Relaxed surfaces of MgSiCu2S4 (I-42m)

Miller indices refer to the conventional cell with roughly a = 5.3 Å, c = 10.2 Å. A slab's termination, or an adsorbate's site, needn't be the most stable one. Unless it was free, the lattice is the bulk crystal's, which may come from another functional.

A (001) slab (6 Cu, 3 Mg, 12 S and 3 Si atoms), relaxed in r2SCAN+rVV10:
24
Lattice="5.3785 0 0 0 5.3785 0 0 0 29.5771" pbc="T T F"
Cu 0 2.689 8.143
S 4.045 1.061 8.36
S 1.334 4.317 8.36
Si 0 0 9.676
Mg 2.689 2.689 9.688
S 1.197 1.216 10.986
S 4.182 4.162 10.986
Cu 2.689 0 12.229
Cu 0 2.689 12.254
S 3.897 1.475 13.504
S 1.481 3.903 13.504
Mg 0 0 14.789
Si 2.689 2.689 14.789
S 1.481 1.475 16.073
S 3.897 3.903 16.073
Cu 2.689 0 17.348
Cu 0 2.689 17.323
S 4.182 1.216 18.591
S 1.197 4.162 18.591
Si 0 0 19.902
Mg 2.689 2.689 19.89
S 1.334 1.061 21.218
S 4.045 4.317 21.218
Cu 0 2.689 21.434

A (001) slab (6 Cu, 3 Mg, 12 S and 3 Si atoms), relaxed in r2SCAN+rVV10 with the first 8 atoms held:
24
Lattice="5.3785 0 0 0 5.3785 0 0 0 28.3179" pbc="T T F"
Cu 2.689 0 12.246
Cu 0 2.689 12.246
S 4.167 1.212 13.505
S 1.212 4.167 13.505
Si 0 0 14.789
Mg 2.689 2.689 14.789
S 1.212 1.212 16.072
S 4.167 4.167 16.072
Cu 2.689 0 7.462
Cu 0 2.689 7.462
S 3.904 1.474 8.31
S 1.474 3.904 8.31
Mg 0 0 9.637
Si 2.689 2.689 9.738
S 1.457 1.457 10.953
S 3.922 3.922 10.953
Cu 2.689 0 17.407
Cu 0 2.689 17.407
S 3.907 1.471 18.602
S 1.471 3.907 18.602
Mg 0 0 20.036
Si 2.689 2.689 19.984
S 1.502 1.502 21.201
S 3.877 3.877 21.201
